Relaxed structures from a DFT study of the aqueous cleavage of the Si-N bond of Si(NHSiH3)2F-NHSiH3 (a cluster model of silicon nitride) by acid hydrolysis with H3O⁺; 3 further explicit waters

They can include metastable forms and fragments. Learned potentials proposed many of the starting structures.

The reactants' complex (1 F, 21 H, 3 N, 4 O and 4 Si atoms, charge +1, singlet), relaxed in B3LYP-D4 in a continuum of water:
33
pbc="F F F"
F 0.885 -1.626 -0.9
Si 0.049 -0.233 -1.087
N 0.136 0.13 -2.747
Si -1.03 0.867 -3.802
N -1.545 -0.521 -0.522
Si -2.516 0.673 0.32
N 0.766 0.98 -0.143
Si 1.406 2.489 -0.715
O 0.911 -1.673 2.807
O -1.229 -2.463 1.655
O 0.676 0.905 2.917
O 2.817 -2.037 1.125
H 1.025 -0.111 -3.194
H -0.417 2.001 -4.537
H -2.152 1.358 -2.97
H -1.556 -0.095 -4.805
H -2.096 -1.184 -1.075
H -2.044 0.815 1.717
H -3.911 0.173 0.313
H -2.462 2.005 -0.328
H 0.807 0.857 0.875
H 0.405 3.236 -1.518
H 2.611 2.305 -1.564
H 1.774 3.289 0.478
H 0.054 -2.021 2.349
H 1.692 -1.847 2.164
H 0.815 -0.665 2.896
H -1.159 -3.361 1.294
H -1.337 -1.873 0.872
H -0.222 1.201 3.137
H 1.26 1.35 3.552
H 3.232 -2.914 1.167
H 2.352 -2.01 0.268

The products' complex (1 F, 21 H, 3 N, 4 O and 4 Si atoms, charge +1, singlet), relaxed in B3LYP-D4 in a continuum of water:
33
pbc="F F F"
F -0.932 1.012 -2.373
Si 0.38 0.334 -1.509
N 1.943 -0.401 -0.49
Si 2.997 0.812 0.338
N -0.302 -1.267 -1.655
Si -1.504 -1.692 -2.847
N -0.8 0.189 2.284
Si 0.337 -0.396 3.585
O -1.884 3.128 -0.175
O 0.099 1.262 -0.15
O -1.872 -1.851 0.745
O 1.513 0.856 -2.62
H 2.502 -0.966 -1.141
H 2.429 1.049 1.678
H 4.345 0.211 0.455
H 3.051 2.045 -0.464
H -1.328 -1.652 -0.055
H -1.594 -3.176 -2.841
H -2.835 -1.141 -2.5
H -1.156 -1.256 -4.223
H -1.515 0.839 2.638
H 1.284 -1.289 2.893
H -0.505 -1.106 4.565
H 0.985 0.8 4.151
H -1.307 -0.614 1.821
H -2.72 2.784 -0.529
H -1.602 -2.743 1.015
H -0.327 0.668 1.479
H 0.315 -2.048 -1.426
H 1.597 -1.07 0.209
H -2.101 3.409 0.728
H -0.631 1.928 -0.219
H 1.138 1.341 -3.369

An intermediate (1 F, 21 H, 3 N, 4 O and 4 Si atoms, charge +1, singlet), relaxed in B3LYP-D4 in a continuum of water:
33
pbc="F F F"
F 1.102 0.336 -2.024
Si -0.051 0.25 -0.752
N -0.98 -0.901 -1.619
Si -0.61 -1.588 -3.167
N -0.127 1.963 -0.667
Si 0.675 3.09 -1.716
N 1.302 -0.49 0.318
Si 2.136 0.648 1.473
O -1.974 -2.141 1.631
O -1.68 1.933 2.488
O 0.627 -2.929 1.759
O -1.205 0.116 0.685
H -1.858 -1.21 -1.206
H -1.7 -2.55 -3.474
H -0.561 -0.582 -4.258
H 0.678 -2.326 -3.172
H -0.773 2.388 -0.005
H 0.253 4.445 -1.274
H 0.295 2.93 -3.142
H 2.153 3.01 -1.624
H 2.015 -0.877 -0.316
H 1.095 1.25 2.321
H 2.849 1.639 0.649
H 3.069 -0.183 2.26
H -2.494 -2.673 1.008
H 0.959 -1.318 0.852
H -1.096 -2.589 1.698
H -0.873 2.397 2.767
H -2.268 2.632 2.158
H 1.007 -3.006 2.649
H 0.933 -3.718 1.283
H -1.544 -0.78 1.039
H -1.355 0.834 1.379

An intermediate (1 F, 21 H, 3 N, 4 O and 4 Si atoms, charge +1, singlet), relaxed in B3LYP-D4 in a continuum of water:
33
pbc="F F F"
F 1.958 0.507 -0.638
Si 0.261 0.411 -0.701
N 0.14 2.062 -1.14
Si 1.456 3.137 -1.517
N 0.239 0.059 1.12
Si 0.181 1.5 2.229
N -1.709 0.207 -0.737
Si -2.438 -0.091 -2.369
O -1.795 -1.958 1.178
O 0.274 -0.946 -1.655
O 0.328 -3.645 1.008
O 2.326 -1.806 1.695
H -0.781 2.478 -1.274
H 2.343 3.386 -0.354
H 0.836 4.424 -1.921
H 2.291 2.642 -2.639
H 1.093 -0.502 1.344
H 1.371 2.318 1.939
H -1.081 2.206 1.935
H 0.201 0.96 3.602
H -1.954 -0.599 -0.131
H -2.448 -1.547 -2.595
H -1.645 0.636 -3.378
H -3.818 0.441 -2.317
H -2.311 -2.138 1.978
H -2.164 1.012 -0.288
H -1.092 -2.657 1.133
H 1.084 -3.048 1.213
H 1.15 -1.254 -1.932
H 0.479 -3.938 0.096
H 3.132 -1.779 1.155
H 2.638 -1.887 2.611
H -0.543 -0.592 1.352

An intermediate (1 F, 21 H, 3 N, 4 O and 4 Si atoms, charge +1, singlet), relaxed in B3LYP-D4 in a continuum of water:
33
pbc="F F F"
F 1.318 0.275 1.042
Si 0.018 0.574 -0.074
N 0.731 -0.576 -1.212
Si 2.472 -0.639 -1.471
N 0.41 2.248 -0.125
Si 1.575 3.079 0.853
N -1.559 0.846 -1.274
Si -3.025 1.609 -0.523
O 0.157 -2.965 -0.062
O 1.387 -2.326 2.104
O -1.117 -0.033 1.011
O -2.302 -2.466 0.425
H 0.24 -0.655 -2.105
H 3.118 -1.502 -0.456
H 2.678 -1.231 -2.815
H 3.096 0.704 -1.429
H -0.091 2.852 -0.774
H 1.31 2.925 2.306
H 1.464 4.52 0.509
H 2.973 2.65 0.602
H -1.842 -0.071 -1.645
H -2.582 2.584 0.489
H -3.754 2.292 -1.615
H -3.841 0.524 0.048
H 0.654 -2.84 0.828
H -1.262 1.372 -2.106
H 0.369 -2.098 -0.574
H 2.273 -2.707 2.214
H 1.533 -1.385 1.88
H -0.771 -0.223 1.896
H -2.085 -1.545 0.704
H -0.85 -2.902 0.148
H -2.697 -2.891 1.203

An intermediate (1 F, 21 H, 3 N, 4 O and 4 Si atoms, charge +1, singlet), relaxed in B3LYP-D4 in a continuum of water:
33
pbc="F F F"
F -0.228 -1.168 -1.645
Si -0.082 0.274 -0.728
N -0.596 -0.689 0.797
Si -1.313 -2.35 0.6
N 1.607 0.336 -1
Si 2.573 -0.85 -1.819
N -1.379 1.01 -1.567
Si -2.271 0.359 -2.905
O -2.179 1.715 1.799
O 1.938 1.743 2.139
O 0.049 1.801 0.384
O 1.828 -0.995 2.311
H -1.244 -0.103 1.351
H -2.455 -2.255 -0.324
H -0.248 -3.256 0.143
H -1.77 -2.726 1.956
H 2.127 1.129 -0.63
H 3.979 -0.381 -1.733
H 2.219 -1.003 -3.252
H 2.487 -2.189 -1.183
H -1.61 1.973 -1.327
H -1.412 0.039 -4.072
H -3.242 1.407 -3.314
H -3.027 -0.866 -2.548
H 1.797 -1.412 3.186
H -3.007 2.042 1.412
H -2.161 2.065 2.704
H -0.782 1.977 0.91
H 2.798 2.058 1.821
H 0.82 1.825 1.053
H 2.04 0.769 2.266
H 0.251 -0.782 1.405
H 2.493 -1.498 1.812

An intermediate (1 F, 21 H, 3 N, 4 O and 4 Si atoms, charge +1, singlet), relaxed in B3LYP-D4 in a continuum of water:
33
pbc="F F F"
F 0.332 -1.467 -1.732
Si -0.337 -0.878 -0.258
N -0.978 -0.192 1.522
Si -0.243 -0.909 3.008
N -0.951 0.532 -1.045
Si -0.78 0.929 -2.717
N -1.237 -2.337 -0.05
Si -1.27 -3.681 -1.139
O 2.063 1.65 0.812
O 2.578 2.62 -1.508
O -0.128 2.69 1.723
O 1.22 -0.757 0.437
H -0.803 0.828 1.557
H -1.227 -0.748 4.103
H 0.025 -2.339 2.772
H 0.984 -0.148 3.306
H 3.516 2.545 -1.75
H -1.364 -0.078 -3.637
H -1.484 2.22 -2.932
H 0.641 1.121 -3.123
H -1.867 -2.429 0.744
H -1.771 -3.333 -2.494
H -2.201 -4.681 -0.552
H 0.056 -4.331 -1.303
H -0.075 3.107 2.598
H 2.279 2.035 -0.114
H -0.54 3.353 1.144
H 2.1 2.122 -2.194
H -1.469 1.217 -0.5
H -2.001 -0.275 1.548
H 1.246 2.136 1.173
H 1.772 0.678 0.677
H 1.912 -1.201 -0.078
